Relaxed structures from a DFT study of an O vacancy near the interface of amorphous SiO2 on amorphous InGaZnO4 (model 2)

They can include metastable forms and reference structures, such as a clean host or a free molecule. Learned potentials proposed many of the starting structures, and made any amorphous part.

A periodic cell (Ga20In20O149Si35Zn20), relaxed in r2SCAN:
244
Lattice="11 0 0 0 11 0 0 0 26.7144" pbc="T T T"
In 10.964 9.009 0.018
In 8.415 5.891 0.146
O 3.361 9.007 0.105
O 7.097 1.424 0.227
Zn 9.081 1.151 0.277
O 7.283 3.992 0.565
Zn 10.663 3.593 0.674
O 6.702 7.011 0.771
O 9.764 10.506 1.003
O 6.701 9.577 1.076
Ga 2.505 10.51 1.084
Zn 2.576 7.493 1.213
O 9.695 7.724 1.192
Zn 6.057 0.407 1.504
O 3.934 6.239 1.693
Zn 2.309 2.524 1.778
O 1.369 9.14 1.758
O 4.198 10.994 1.792
O 9.542 2.41 1.854
O 1.008 4.064 2.045
O 9.066 5.318 2.129
O 1.587 0.816 2.154
In 8.487 9.185 2.261
Zn 10.665 6.535 2.377
Zn 10.544 0.699 2.487
In 7.874 3.423 2.618
In 5.693 6.657 2.604
O 3.58 3.334 2.886
O 1.453 6.818 2.918
O 6.534 1.857 3.195
In 2.821 5.225 3.195
O 7.46 7.624 3.474
Ga 4.477 10.218 3.469
O 8.886 10.786 3.538
O 6.718 5.038 3.645
Ga 1.57 8.565 3.626
O 3.463 8.718 3.709
In 0.026 3.594 3.823
O 6.286 10.182 3.779
Ga 8.463 5.965 3.878
Zn 4.769 2.362 4.01
Zn 1.875 0.802 4.302
O 0.132 1.616 4.265
O 9.101 4.06 4.425
O 4.411 6.247 4.421
O 10.046 6.737 4.43
O 3.812 0.611 4.491
Ga 7.303 0.632 4.46
O 0.862 9.99 4.604
O 1.533 4.623 5.068
Zn 6.848 8.665 5.126
Zn 10.03 0.077 5.162
Ga 5.693 5.129 5.341
Ga 3.672 7.698 5.464
O 1.749 7.763 5.544
O 8.587 1.359 5.624
O 4.536 3.616 5.567
O 4.986 9.001 5.961
Ga 2.741 3.601 6.141
In 0.214 6.324 6.141
O 6.623 6.724 6.124
O 8.268 9.579 6.108
O 6.142 0.969 6.205
O 2.332 1.784 6.289
In 9.009 3.246 6.44
O 7 4.215 6.421
In 4.267 0.068 6.514
Ga 1.051 9.466 6.462
O 10.951 10.966 6.927
O 3.952 6.656 7.032
O 9.516 5.303 7.128
Zn 7.833 0.386 7.295
Zn 6.122 2.676 7.284
Ga 7.699 5.79 7.336
O 2.651 9.877 7.261
Ga 0.863 1.472 7.43
O 10.87 3.016 7.427
O 10.834 8.313 7.45
Zn 5.534 7.744 7.496
Ga 9.015 8.834 7.587
O 2.792 4.105 7.898
O 8.022 2.256 8.135
O 1.046 6.089 8.194
Ga 2.949 5.943 8.373
O 8.166 7.399 8.364
O 4.402 0.617 8.579
Zn 0 4.492 8.697
O 8.351 10.127 8.792
Zn 3.318 2.5 8.879
O 5.38 3.056 9.016
O 1.645 1.427 9.101
O 7.17 5.231 9.083
O 5.392 8.742 9.056
Ga 0.643 7.816 9.235
In 3.509 9.715 9.174
O 2.556 7.744 9.553
Ga 8.588 2.697 9.815
O 4.143 5.748 9.821
Ga 8.694 6.17 9.823
Ga 5.629 4.639 9.934
O 0.497 9.576 10.043
Zn 9.824 10.569 10.015
O 9.948 1.505 10.181
O 9.48 4.381 10.154
O 10.306 7.071 10.239
In 7.012 8.943 10.309
In 5.244 1.325 10.439
Ga 0.68 1.998 10.538
O 1.038 3.822 10.835
O 3.667 2.642 10.861
O 7.338 2.157 11.096
Ga 3.687 7.095 11.132
O 3.491 10.611 11.059
O 7.87 7.122 11.191
O 6.093 10.623 11.333
O 8.731 9.74 11.525
Ga 2.734 3.932 11.673
O 5.88 4.749 11.769
In 1.565 10.131 11.75
Zn 10.577 4.682 11.917
O 5.298 7.87 11.868
O 0.912 1.117 12.12
O 2.974 5.707 12.248
In 9.657 7.952 12.252
O 2.708 8.29 12.284
In 7.659 0.413 12.427
Zn 6.912 3.393 12.659
In 6.685 6.422 12.785
In 4.406 9.663 12.76
O 10.785 6.31 12.853
Zn 1.46 7.08 13.19
O 0.312 9.072 13.327
O 6.222 1.828 13.489
O 2.601 3.449 13.453
O 8.085 4.732 13.511
O 10.341 3.441 13.591
O 8.168 7.598 13.844
O 2.446 10.518 13.809
O 8.984 0.737 13.872
In 0.98 2.113 13.92
O 5.597 10.478 14.221
In 3.474 5.125 14.269
O 5.294 6.257 14.441
Si 1.147 9.88 14.501
Si 9.179 4.089 14.552
Si 5.641 0.999 14.764
O 0.179 0.1 15.012
O 2.184 6.546 15.106
Si 9.535 0.007 15.167
O 4.195 1.591 15.215
Si 8.194 8.123 15.375
O 8.988 9.515 15.364
O 8.303 3.056 15.451
O 4.042 8.282 15.638
O 9.89 5.021 15.689
Si 5.316 7.283 15.733
O 1.687 2.491 15.77
O 6.633 8.169 15.838
O 1.452 8.957 15.785
O 6.614 1.165 16.069
Si 3.223 2.466 16.137
Si 2.538 7.809 16.081
O 3.915 4.047 16.17
O 9.208 0.822 16.518
Si 7.995 1.885 16.518
O 8.918 7.237 16.497
Si 9.487 5.834 17.029
O 5.087 6.288 16.994
Si 4.686 4.798 17.449
O 3.3 2.028 17.681
O 2.573 7.563 17.667
O 5.986 3.982 17.853
O 8.358 5.08 17.918
O 7.976 2.455 18.033
O 10.724 6.121 18.032
O 0.931 0.785 18.35
Si 7.457 3.895 18.525
O 3.707 4.835 18.712
Si 2.137 1.815 18.77
O 10.274 9.644 18.919
Si 2.572 7.905 19.245
O 1.456 3.189 19.265
Si 10.971 0.01 19.411
Si 10.857 6.502 19.616
O 2.938 9.453 19.555
O 1.154 7.444 19.83
Si 9.071 8.92 19.901
O 9.815 0.993 20.041
O 2.992 1.112 19.963
O 3.689 7.057 20.046
O 7.389 3.98 20.142
Si 3.805 5.461 20.21
O 9.602 7.358 20.159
O 0.063 5.105 20.441
Si 2.559 10.676 20.541
Si 1.232 4.003 20.648
O 0.957 10.674 20.704
O 5.218 5.216 20.904
O 2.609 4.775 21.048
Si 6.556 4.507 21.428
O 9.332 9.794 21.369
Si 9.265 0.419 21.456
O 7.663 0.721 21.76
O 0.911 2.904 21.788
O 3.332 10.615 21.959
O 6.035 3.213 22.296
O 7.397 5.519 22.334
O 5.817 9.713 22.459
O 10.069 1.152 22.647
Si 6.933 10.831 22.863
Si 4.467 10.428 23.022
Si 0.184 2.244 23.068
O 5.537 0.845 23.386
O 8.192 7.883 23.36
O 9.736 5.865 23.534
Si 8.159 6.257 23.575
Si 5.577 2.564 23.666
O 10.494 3.43 23.899
O 7.913 10.387 24.037
O 1.25 1.494 24.052
O 4.099 2.943 24.206
O 1.169 5.48 24.303
O 3.821 9.887 24.357
Si 10.64 4.934 24.468
Si 8.705 8.97 24.453
O 3.233 7.288 24.746
O 6.681 2.823 24.805
O 10.255 9.157 24.779
O 7.545 5.835 24.982
Si 2.187 6.172 25.361
Si 3.934 8.613 25.387
O 5.53 8.422 25.525
Si 1.172 1.345 25.672
Si 3.612 3.361 25.726
O 3.122 4.883 25.837
O 8.07 8.524 25.885
O 10.176 4.92 26.042
O 1.508 10.859 26.206
O 10.787 1.925 26.252
O 2.401 2.371 26.264
Si 6.507 2.866 26.439
O 1.341 6.937 26.505
O 4.885 3.002 26.677
Si 6.663 8.41 26.66

A periodic cell (Ga20In20O149Si35Zn20, charge +2), relaxed in r2SCAN:
244
Lattice="11 0 0 0 11 0 0 0 26.7144" pbc="T T T"
In 10.972 9.005 0.037
In 8.409 5.883 0.141
O 3.349 8.993 0.087
O 7.096 1.407 0.197
Zn 9.078 1.143 0.276
O 7.288 3.978 0.54
Zn 10.657 3.585 0.669
O 6.679 6.992 0.75
O 9.757 10.495 0.996
O 6.696 9.566 1.061
Ga 2.507 10.499 1.084
Zn 2.571 7.473 1.202
O 9.69 7.713 1.186
Zn 6.053 0.401 1.487
O 3.931 6.225 1.684
O 9.537 2.4 1.842
Zn 2.304 2.515 1.787
O 1.372 9.126 1.752
O 4.2 10.978 1.783
O 0.999 4.055 2.039
O 1.583 0.807 2.141
O 9.063 5.307 2.115
In 8.475 9.178 2.256
Zn 10.664 6.525 2.372
Zn 10.539 0.688 2.485
In 7.871 3.415 2.607
In 5.689 6.641 2.596
O 3.577 3.331 2.881
O 1.451 6.81 2.911
O 6.532 1.851 3.179
In 2.821 5.221 3.195
O 7.455 7.613 3.461
Ga 4.478 10.211 3.466
O 8.886 10.776 3.53
O 6.72 5.029 3.641
Ga 1.569 8.556 3.624
O 3.461 8.713 3.703
In 0.026 3.584 3.819
O 6.289 10.175 3.767
Ga 8.459 5.956 3.868
Zn 4.769 2.359 4.004
Zn 1.873 0.794 4.301
O 0.131 1.609 4.255
Ga 7.301 0.626 4.446
O 9.102 4.053 4.412
O 4.414 6.246 4.413
O 10.044 6.724 4.418
O 3.811 0.608 4.481
O 0.858 9.984 4.597
O 1.528 4.618 5.058
Zn 6.845 8.659 5.12
Zn 10.027 0.073 5.159
Ga 5.691 5.13 5.342
Ga 3.672 7.698 5.456
O 1.745 7.758 5.537
O 8.581 1.355 5.609
O 4.532 3.618 5.558
O 4.984 9.002 5.951
Ga 2.738 3.597 6.133
In 0.209 6.333 6.133
O 6.622 6.725 6.126
O 8.265 9.574 6.102
O 6.137 0.972 6.198
O 2.327 1.781 6.279
In 8.995 3.243 6.423
O 6.995 4.218 6.424
In 4.264 0.071 6.505
Ga 1.047 9.468 6.456
O 10.95 10.968 6.923
O 3.95 6.654 7.022
O 9.511 5.308 7.114
O 2.65 9.877 7.248
Zn 7.829 0.384 7.282
Zn 6.115 2.675 7.284
Ga 7.692 5.789 7.344
Ga 0.859 1.477 7.423
O 10.857 3.016 7.403
O 10.831 8.316 7.448
Zn 5.524 7.75 7.49
Ga 9.01 8.832 7.581
O 2.78 4.105 7.887
O 8.021 2.255 8.123
O 1.041 6.096 8.183
Ga 2.943 5.94 8.359
O 8.165 7.399 8.373
O 4.389 0.625 8.569
Zn 10.97 4.508 8.65
O 8.353 10.13 8.784
Zn 3.305 2.514 8.889
O 5.369 3.062 9.014
O 5.388 8.751 9.049
O 1.628 1.447 9.101
O 7.168 5.231 9.097
Ga 0.641 7.821 9.234
In 3.499 9.723 9.161
O 2.554 7.753 9.543
Ga 8.589 2.713 9.796
O 4.131 5.75 9.812
Ga 8.692 6.178 9.832
Ga 5.617 4.644 9.937
O 0.511 9.584 10.046
Zn 9.843 10.571 9.984
O 9.493 4.391 10.133
O 9.931 1.509 10.207
O 10.309 7.077 10.249
In 7.015 8.946 10.293
In 5.236 1.323 10.425
Ga 0.667 2.012 10.543
O 3.674 2.652 10.876
O 1.046 3.823 10.863
O 3.494 10.631 11.044
O 7.328 2.185 11.07
Ga 3.679 7.109 11.11
O 7.87 7.128 11.206
O 6.112 10.632 11.325
O 8.748 9.744 11.508
Ga 2.741 3.94 11.688
O 5.84 4.772 11.784
O 5.296 7.876 11.845
In 1.571 10.15 11.759
Zn 10.595 4.713 11.893
O 0.915 1.129 12.127
O 2.955 5.734 12.235
In 9.645 7.96 12.259
O 2.714 8.312 12.277
In 7.719 0.45 12.356
Zn 6.858 3.393 12.642
In 4.431 9.682 12.716
In 6.664 6.443 12.793
O 10.772 6.321 12.871
Zn 1.437 7.131 13.168
O 0.317 9.071 13.358
O 6.264 1.782 13.459
O 2.604 3.498 13.485
O 8.035 4.724 13.516
O 10.311 3.426 13.559
O 2.446 10.53 13.819
O 8.948 0.713 13.898
In 0.979 2.142 13.915
O 8.15 7.604 13.875
In 3.46 5.216 14.247
O 5.539 10.452 14.251
Si 9.147 4.063 14.514
O 5.251 6.379 14.471
Si 1.147 9.906 14.517
Si 5.651 0.983 14.735
O 0.174 0.129 15.016
O 4.229 1.667 15.146
O 2.17 6.609 15.138
Si 9.535 0.001 15.179
Si 8.194 8.13 15.4
O 9.028 9.498 15.416
O 8.299 3.045 15.46
O 9.877 5.005 15.643
O 1.704 2.505 15.773
Si 5.304 7.349 15.802
O 1.435 9.021 15.843
O 6.645 8.207 15.908
O 4.014 8.33 15.853
O 6.607 1.14 16.059
Si 3.258 2.537 16.057
O 3.913 4.13 16.14
Si 2.486 7.846 16.141
O 9.205 0.81 16.543
Si 7.98 1.866 16.51
O 8.927 7.226 16.528
Si 9.464 5.789 16.974
O 5.111 6.327 17.055
Si 4.681 4.831 17.443
O 3.4 2.121 17.616
O 5.968 3.989 17.837
O 2.359 7.545 17.754
O 8.382 5.052 17.931
O 7.946 2.437 18.033
O 10.755 6.007 17.991
O 0.995 0.891 18.213
Si 7.432 3.881 18.51
Si 2.23 1.885 18.668
O 3.701 4.881 18.718
O 10.475 9.685 18.797
O 1.485 3.201 19.23
Si 0.046 0.154 19.264
Si 2.427 7.957 19.292
Si 10.774 6.329 19.551
O 2.937 9.447 19.591
O 3.068 1.143 19.855
O 0.804 7.746 19.89
O 9.801 0.92 19.967
O 9.521 7.291 20.005
O 7.357 4.005 20.125
Si 10.274 8.729 20.086
Si 3.766 5.417 20.243
O 3.275 6.961 20.201
O 0.213 5.116 20.48
Si 2.628 10.755 20.506
O 1.008 10.771 20.579
Si 1.308 3.899 20.673
O 5.226 5.346 20.876
O 2.711 4.564 21.119
O 9.738 9.636 21.308
Si 9.378 0.272 21.401
Si 6.533 4.553 21.41
O 7.758 0.343 21.616
O 0.875 2.786 21.736
O 3.363 10.7 21.931
O 6.002 3.249 22.259
O 7.401 5.548 22.303
O 5.785 9.641 22.479
O 10.078 1.065 22.6
Si 6.946 10.722 22.847
Si 4.471 10.432 23.023
Si 0.17 2.181 23.067
O 5.604 0.826 23.306
O 8.242 7.884 23.336
O 9.744 5.83 23.483
Si 5.593 2.558 23.635
Si 8.174 6.254 23.559
O 10.482 3.399 23.837
O 1.234 1.444 24.042
O 7.933 10.358 24.035
O 4.104 2.875 24.177
O 1.166 5.449 24.277
O 3.788 9.893 24.333
Si 10.636 4.902 24.443
Si 8.723 8.942 24.478
O 3.22 7.283 24.717
O 6.696 2.818 24.769
O 10.271 9.133 24.787
O 7.56 5.838 24.961
Si 2.191 6.146 25.338
Si 3.919 8.607 25.37
O 5.521 8.439 25.5
Si 1.167 1.324 25.676
Si 3.618 3.329 25.696
O 3.142 4.857 25.777
O 8.061 8.489 25.881
O 10.158 4.886 26.006
O 10.779 1.92 26.228
O 2.4 2.353 26.237
O 1.499 10.84 26.207
Si 6.515 2.852 26.413
O 1.347 6.894 26.492
O 4.893 2.981 26.643
Si 6.644 8.398 26.651

A periodic cell (Ga20In20O149Si35Zn20, charge +2), relaxed in r2SCAN:
244
Lattice="11 0 0 0 11 0 0 0 26.7144" pbc="T T T"
In 8.273 5.845 0.102
O 3.357 9.062 0.107
O 7.029 1.437 0.209
In 0.056 9 0.18
Zn 9.021 1.18 0.263
O 7.226 3.984 0.498
Zn 10.574 3.649 0.662
O 6.595 6.972 0.777
O 6.727 9.578 1.047
O 9.742 10.535 0.96
Ga 2.524 10.588 1.095
Zn 2.616 7.543 1.238
O 9.725 7.796 1.322
Zn 6.046 0.408 1.498
Zn 2.239 2.614 1.74
O 3.916 6.25 1.721
O 4.205 0.013 1.819
O 9.483 2.429 1.825
O 1.437 9.207 1.817
O 0.913 4.138 2.03
O 1.571 0.885 2.145
O 8.996 5.335 2.075
In 8.481 9.213 2.295
Zn 10.656 6.502 2.393
Zn 10.517 0.743 2.464
In 7.824 3.439 2.595
In 5.656 6.674 2.657
O 3.478 3.355 2.932
O 1.443 6.856 2.922
O 6.499 1.883 3.198
In 2.792 5.268 3.231
O 7.432 7.632 3.482
Ga 4.475 10.23 3.492
O 8.88 10.831 3.526
O 6.688 5.043 3.652
Ga 1.574 8.584 3.661
O 3.473 8.722 3.733
In 0.004 3.617 3.833
O 6.291 10.198 3.766
Ga 8.433 5.969 3.86
Zn 4.727 2.384 3.994
Zn 1.861 0.837 4.284
O 0.109 1.641 4.252
O 9.067 4.067 4.397
O 4.39 6.258 4.449
O 10.032 6.7 4.419
O 3.797 0.625 4.497
Ga 7.282 0.663 4.46
O 0.854 10.016 4.616
O 1.5 4.645 5.079
Zn 6.836 8.68 5.138
Zn 10.023 0.101 5.157
Ga 5.673 5.135 5.361
Ga 3.662 7.723 5.489
O 8.573 1.375 5.619
O 4.512 3.627 5.567
O 1.733 7.777 5.553
O 4.986 9.022 5.972
Ga 2.719 3.612 6.14
In 0.193 6.345 6.145
O 6.607 6.734 6.136
O 8.27 9.585 6.097
O 6.133 0.977 6.204
O 2.305 1.798 6.277
In 8.985 3.264 6.424
O 6.98 4.225 6.432
In 4.252 0.087 6.514
Ga 1.03 9.491 6.471
O 10.927 10.983 6.935
O 3.941 6.673 7.042
O 9.496 5.32 7.119
Zn 7.833 0.397 7.287
Zn 6.111 2.678 7.289
Ga 7.681 5.798 7.348
O 2.642 9.884 7.253
Ga 0.843 1.491 7.424
O 10.846 3.032 7.409
O 10.819 8.324 7.449
Zn 5.526 7.755 7.506
Ga 8.999 8.84 7.583
O 2.767 4.114 7.896
O 8.016 2.266 8.124
O 1.029 6.102 8.188
Ga 2.932 5.95 8.37
O 8.151 7.411 8.379
O 4.381 0.626 8.573
Zn 10.985 4.502 8.677
O 8.343 10.138 8.784
Zn 3.3 2.516 8.886
O 5.362 3.061 9.015
O 1.623 1.448 9.095
O 7.161 5.236 9.099
O 5.377 8.749 9.066
Ga 0.634 7.823 9.233
In 3.491 9.721 9.164
O 2.547 7.749 9.543
Ga 8.583 2.712 9.797
O 4.132 5.752 9.81
Ga 8.689 6.177 9.83
Ga 5.612 4.641 9.936
O 0.511 9.588 10.035
Zn 9.838 10.569 9.982
O 9.482 4.39 10.138
O 9.924 1.506 10.204
O 10.301 7.082 10.246
In 7.014 8.941 10.296
In 5.229 1.316 10.428
Ga 0.662 2.002 10.54
O 1.032 3.821 10.838
O 3.664 2.643 10.87
O 3.492 10.626 11.047
O 7.322 2.174 11.066
Ga 3.684 7.105 11.109
O 7.867 7.122 11.206
O 6.107 10.626 11.326
O 8.746 9.736 11.503
Ga 2.724 3.933 11.671
O 5.829 4.761 11.783
In 1.567 10.139 11.754
Zn 10.578 4.692 11.896
O 5.295 7.866 11.854
O 0.91 1.118 12.12
O 2.952 5.722 12.223
In 9.645 7.951 12.258
O 2.711 8.302 12.269
In 7.717 0.438 12.356
Zn 6.847 3.378 12.634
In 4.426 9.671 12.718
In 6.668 6.428 12.788
O 10.767 6.305 12.861
Zn 1.442 7.097 13.144
O 0.309 9.063 13.34
O 6.268 1.766 13.458
O 10.302 3.395 13.544
O 2.587 3.482 13.463
O 8.033 4.701 13.5
O 2.441 10.516 13.814
O 8.957 0.689 13.892
In 0.976 2.119 13.913
O 8.156 7.583 13.873
In 3.48 5.177 14.224
O 5.55 10.432 14.246
Si 9.138 4.033 14.499
O 5.269 6.335 14.465
Si 1.143 9.884 14.507
Si 5.65 0.964 14.73
O 0.175 0.104 15.022
O 4.218 1.638 15.113
O 2.175 6.571 15.085
Si 9.534 10.98 15.178
Si 8.199 8.106 15.399
O 9.029 9.476 15.417
O 8.289 3.022 15.452
O 9.869 4.978 15.62
O 1.706 2.487 15.765
Si 5.311 7.314 15.789
O 4.019 8.294 15.808
O 1.437 8.977 15.816
O 6.65 8.172 15.906
Si 3.261 2.503 16.044
O 6.594 1.13 16.062
O 3.931 4.092 16.119
Si 2.492 7.802 16.091
O 9.195 0.79 16.538
Si 7.974 1.846 16.509
O 8.939 7.201 16.522
Si 9.465 5.756 16.954
O 5.107 6.298 17.044
Si 4.679 4.799 17.43
O 3.429 2.073 17.592
O 2.374 7.458 17.69
O 5.967 3.974 17.859
O 8.384 5.031 17.922
O 7.95 2.42 18.032
O 10.774 5.94 17.952
O 1.04 0.847 18.248
Si 7.437 3.862 18.515
Si 2.306 1.812 18.688
O 3.669 4.841 18.682
O 10.632 9.598 18.854
Si 2.483 7.909 19.213
Si 0.142 0.087 19.332
O 1.564 3.128 19.254
Si 10.803 6.232 19.514
O 2.911 9.425 19.451
O 3.201 1.077 19.836
O 0.898 7.604 19.862
O 9.601 7.234 20.008
O 9.834 0.724 20.057
O 7.386 3.991 20.134
O 3.371 6.968 20.135
Si 10.468 8.61 20.119
Si 3.768 5.402 20.198
O 0.193 5.012 20.447
Si 2.752 10.683 20.486
O 1.141 10.812 20.628
Si 1.334 3.847 20.671
O 5.242 5.343 20.782
O 2.703 4.593 21.106
Si 6.52 4.57 21.379
O 10.159 9.454 21.448
Si 9.537 0.026 21.503
O 0.875 2.753 21.738
O 7.975 10.585 21.69
O 3.526 10.436 21.844
O 7.372 5.694 22.181
O 5.98 3.36 22.301
O 10.042 1.046 22.641
O 5.81 9.56 22.738
Si 7.377 9.698 22.895
Si 0.111 2.223 23.066
Si 4.546 10.553 23.078
O 5.154 1.038 23.268
O 8.11 8.131 23.303
O 9.652 6.027 23.505
Si 8.061 6.322 23.492
Si 5.422 2.607 23.615
O 10.427 3.53 23.727
O 1.172 1.532 24.071
O 4.011 3.205 24.186
O 1.075 5.59 24.315
O 8.035 10.304 24.26
Si 10.558 5.01 24.409
O 3.783 9.975 24.36
Si 8.84 8.959 24.739
O 6.554 2.81 24.762
O 3.169 7.368 24.755
O 7.41 5.951 24.869
O 10.389 8.963 24.903
Si 2.114 6.27 25.386
Si 3.906 8.698 25.367
O 5.519 8.47 25.514
Si 1.126 1.41 25.7
Si 3.543 3.481 25.723
O 3.008 4.984 25.905
O 10.037 4.942 25.958
O 8.084 8.296 25.972
O 10.716 1.998 26.215
O 1.487 10.935 26.241
O 2.33 2.47 26.254
Si 6.414 2.858 26.387
O 1.295 7.029 26.555
O 4.804 3.056 26.67
Si 6.604 8.378 26.69

A periodic cell (Ga20In20O149Si35Zn20, charge +1, net moment 1 μB), relaxed in r2SCAN:
244
Lattice="11 0 0 0 11 0 0 0 26.7144" pbc="T T T"
In 10.97 9.015 0.036
O 7.091 1.444 0.244
In 8.412 5.9 0.154
O 3.377 9.005 0.154
Zn 9.071 1.158 0.298
O 7.269 4.011 0.589
Zn 10.661 3.6 0.674
O 6.699 7.02 0.781
O 9.76 10.512 1.015
O 6.708 9.59 1.084
Ga 2.505 10.508 1.116
Zn 2.576 7.492 1.239
O 9.694 7.733 1.208
Zn 6.051 0.415 1.511
O 3.934 6.229 1.7
O 4.198 0.006 1.813
Zn 2.311 2.524 1.781
O 1.363 9.143 1.786
O 9.545 2.424 1.873
O 1.009 4.067 2.046
O 9.072 5.324 2.135
O 1.587 0.821 2.173
In 8.485 9.191 2.271
Zn 10.67 6.54 2.381
Zn 10.545 0.698 2.497
In 7.871 3.429 2.631
In 5.693 6.65 2.607
O 3.57 3.329 2.904
O 1.454 6.816 2.932
O 6.534 1.866 3.21
In 2.819 5.222 3.204
O 7.458 7.625 3.478
Ga 4.479 10.22 3.484
O 8.886 10.79 3.548
Ga 1.567 8.565 3.643
O 6.723 5.042 3.654
O 3.462 8.72 3.717
In 0.017 3.586 3.811
O 6.289 10.186 3.787
Ga 8.465 5.973 3.882
Zn 4.767 2.361 4.023
Zn 1.874 0.809 4.319
O 0.128 1.618 4.277
O 9.106 4.068 4.431
O 4.412 6.249 4.422
O 10.046 6.745 4.436
O 3.813 0.61 4.507
Ga 7.304 0.637 4.469
O 0.861 9.993 4.618
O 1.52 4.621 5.067
Zn 6.85 8.668 5.13
Zn 10.028 0.078 5.172
Ga 5.689 5.133 5.348
Ga 3.672 7.7 5.466
O 8.588 1.366 5.629
O 4.527 3.624 5.572
O 1.747 7.761 5.552
O 4.987 9.001 5.963
Ga 2.731 3.605 6.141
In 0.208 6.328 6.147
O 6.622 6.728 6.125
O 8.271 9.582 6.108
O 6.144 0.971 6.21
O 2.322 1.79 6.288
In 9.01 3.253 6.443
O 6.997 4.218 6.421
In 4.275 0.063 6.521
Ga 1.048 9.471 6.471
O 10.948 10.969 6.938
O 3.955 6.652 7.028
O 9.513 5.311 7.12
Zn 7.839 0.393 7.3
Zn 6.124 2.679 7.286
Ga 7.698 5.792 7.335
O 2.653 9.877 7.261
Ga 0.858 1.478 7.432
O 10.867 3.023 7.435
Zn 5.533 7.743 7.497
O 10.832 8.316 7.452
Ga 9.012 8.836 7.588
O 2.777 4.109 7.898
O 8.021 2.263 8.132
O 1.043 6.094 8.19
Ga 2.946 5.949 8.368
O 8.164 7.4 8.364
O 4.399 0.618 8.579
Zn 0.024 4.487 8.716
O 8.35 10.13 8.79
Zn 3.313 2.507 8.881
O 5.368 3.058 9.01
O 1.644 1.432 9.1
O 7.169 5.23 9.08
O 5.391 8.746 9.051
Ga 0.641 7.82 9.236
In 3.507 9.716 9.174
O 2.554 7.748 9.546
Ga 8.588 2.704 9.81
O 4.139 5.753 9.812
Ga 8.694 6.17 9.82
Ga 5.623 4.641 9.926
O 0.499 9.579 10.043
Zn 9.827 10.571 10.009
O 9.481 4.385 10.149
O 9.944 1.508 10.18
O 10.306 7.071 10.237
In 7.008 8.94 10.307
In 5.236 1.325 10.439
Ga 0.676 2.002 10.535
O 1.036 3.83 10.816
O 3.664 2.646 10.865
O 7.329 2.16 11.077
Ga 3.686 7.097 11.126
O 3.492 10.617 11.054
O 7.87 7.122 11.187
O 6.096 10.624 11.323
O 8.733 9.738 11.516
Ga 2.728 3.938 11.671
O 5.861 4.753 11.76
In 1.566 10.14 11.75
Zn 10.579 4.69 11.911
O 5.299 7.872 11.854
O 0.911 1.124 12.115
O 2.969 5.715 12.239
In 9.655 7.952 12.249
O 2.71 8.296 12.278
In 7.671 0.419 12.402
Zn 6.884 3.388 12.642
In 6.68 6.421 12.776
In 4.407 9.662 12.75
O 10.788 6.315 12.851
Zn 1.454 7.102 13.196
O 0.314 9.072 13.33
O 6.231 1.806 13.464
O 2.575 3.472 13.453
O 8.065 4.726 13.482
O 10.323 3.437 13.569
O 8.169 7.592 13.84
O 2.444 10.528 13.799
O 8.988 0.737 13.855
In 0.965 2.121 13.915
O 5.583 10.465 14.22
In 3.461 5.15 14.261
O 5.291 6.266 14.433
Si 9.149 4.073 14.521
Si 1.148 9.893 14.499
Si 5.635 0.991 14.742
O 0.175 0.11 15.008
O 2.187 6.573 15.119
Si 9.531 0.012 15.154
O 4.192 1.616 15.156
O 8.27 3.036 15.414
Si 8.205 8.121 15.368
O 8.989 9.519 15.353
O 4.062 8.291 15.647
O 9.84 5.002 15.669
Si 5.326 7.278 15.734
O 1.681 2.481 15.765
O 1.466 8.986 15.79
O 6.651 8.153 15.852
O 6.594 1.154 16.058
Si 3.226 2.476 16.094
O 3.897 4.063 16.15
Si 2.552 7.839 16.086
O 9.192 0.821 16.508
Si 7.974 1.88 16.497
O 8.958 7.251 16.49
Si 9.418 5.805 17.003
O 5.099 6.275 16.991
Si 4.652 4.798 17.448
O 3.353 2.028 17.633
O 2.591 7.63 17.681
O 5.908 3.938 17.904
O 8.231 5.103 17.858
O 7.957 2.467 18.008
O 10.644 5.979 18.047
O 0.984 0.793 18.358
Si 7.404 3.888 18.516
O 3.653 4.881 18.696
Si 2.241 1.786 18.755
O 10.586 9.576 19.235
O 1.561 3.131 19.312
Si 2.556 7.87 19.271
Si 0.048 0.11 19.482
Si 10.845 6.311 19.613
O 2.754 9.413 19.705
O 1.18 7.215 19.786
O 3.146 1.043 19.885
O 9.754 0.955 20.01
O 7.406 3.977 20.139
O 3.717 7.077 20.061
Si 3.807 5.472 20.206
O 9.686 7.289 20.237
O 0.04 4.941 20.456
Si 2.584 10.731 20.617
Si 1.294 3.936 20.687
Si 10.289 8.764 20.675
O 1.002 10.989 20.841
O 5.228 5.194 20.866
O 2.62 4.796 21.066
Si 6.562 4.503 21.422
Si 9.223 0.452 21.462
O 9.311 9.817 21.5
O 7.621 0.689 21.755
O 1.011 2.853 21.841
O 3.359 10.689 22.022
O 6.044 3.215 22.306
O 7.381 5.534 22.331
O 5.804 9.71 22.532
O 10.015 1.237 22.619
Si 6.925 10.831 22.909
Si 0.202 2.231 23.088
Si 4.471 10.453 23.097
O 5.552 0.858 23.44
O 8.214 7.887 23.368
O 9.723 5.843 23.52
Si 8.152 6.256 23.578
Si 5.582 2.587 23.686
O 10.556 3.438 23.919
O 1.213 1.418 24.073
O 7.929 10.397 24.063
O 4.097 2.957 24.214
O 1.16 5.537 24.304
O 3.798 9.912 24.416
Si 10.649 4.951 24.472
Si 8.714 8.971 24.473
O 6.681 2.858 24.826
O 3.24 7.3 24.782
O 10.265 9.155 24.792
O 7.542 5.844 24.988
Si 2.18 6.19 25.381
Si 3.936 8.624 25.428
O 5.535 8.447 25.537
Si 1.159 1.321 25.696
Si 3.598 3.364 25.734
O 3.088 4.878 25.85
O 8.075 8.519 25.898
O 10.175 4.933 26.045
O 1.496 10.841 26.244
O 10.781 1.921 26.276
O 2.395 2.356 26.262
Si 6.496 2.885 26.459
O 1.336 6.954 26.529
O 4.872 3.012 26.689
Si 6.666 8.421 26.672
